Relaxed structures from a DFT study of the gas-phase reaction Si(CH3)3(N(CH3)2) + B(OH)(OSiH3)2 → Si(CH3)3(OB(OSiH3)2) + HN(CH3)2; second reactant: a molecular model of boron's hydroxyl, surface modeled: silica

They can include metastable forms and fragments. Learned potentials proposed many of the starting structures.

The products' complex (1 B, 5 C, 22 H, 1 N, 3 O and 3 Si atoms, singlet), relaxed in ωB97X-D3(BJ):
35
pbc="F F F"
C -3.284 0.555 -0.292
H -3.191 1.064 -1.258
H -4.251 0.036 -0.221
H -3.205 1.299 0.51
N -2.167 -0.4 -0.147
C -2.216 -1.109 1.147
H -1.417 -1.859 1.17
H -2.04 -0.377 1.945
H -3.195 -1.591 1.29
Si 1.671 -0.885 0.497
C 2.584 -2.32 -0.273
H 3.535 -2.514 0.249
H 2.811 -2.111 -1.33
H 1.98 -3.24 -0.233
C 1.31 -1.242 2.299
H 0.762 -2.19 2.427
H 2.246 -1.319 2.875
H 0.709 -0.429 2.736
C 2.711 0.664 0.382
H 2.29 1.478 0.99
H 2.789 1.018 -0.658
H 3.731 0.463 0.748
O 0.26 -0.746 -0.346
H -2.223 -1.086 -0.896
B -0.674 0.331 -0.404
O -0.549 1.32 0.631
Si -0.357 2.92 0.346
H 0.757 3.214 -0.593
H -1.603 3.539 -0.19
H -0.052 3.558 1.655
O -0.787 0.912 -1.725
Si 0.077 0.377 -3.009
H -0.28 -1.027 -3.362
H -0.276 1.247 -4.163
H 1.546 0.449 -2.797

The reactants' complex (1 B, 5 C, 22 H, 1 N, 3 O and 3 Si atoms, singlet), relaxed in ωB97X-D3(BJ):
35
pbc="F F F"
C 1.638 -2.073 0.711
H 1.772 -1.74 1.75
H 0.91 -2.902 0.718
H 2.605 -2.473 0.347
N 1.142 -0.974 -0.116
C 0.924 -1.402 -1.497
H 0.488 -0.584 -2.085
H 1.859 -1.738 -1.987
H 0.21 -2.243 -1.522
Si 1.935 0.585 0.12
C 3.751 0.47 -0.321
H 4.277 -0.256 0.319
H 4.245 1.447 -0.193
H 3.89 0.161 -1.37
C 1.09 1.839 -0.973
H -0.002 1.811 -0.838
H 1.307 1.679 -2.04
H 1.444 2.85 -0.711
C 1.74 1.058 1.915
H 0.683 1.016 2.22
H 2.099 2.089 2.066
H 2.319 0.407 2.589
O -1.368 -0.632 0.969
H -0.467 -0.722 0.549
B -2.328 -0.158 0.14
O -2.063 0.161 -1.174
Si -3.128 0.781 -2.276
H -4.253 -0.156 -2.518
H -2.362 0.967 -3.533
H -3.657 2.092 -1.823
O -3.611 0.022 0.611
Si -4.138 -0.284 2.15
H -5.578 0.07 2.179
H -3.405 0.551 3.134
H -3.974 -1.719 2.49
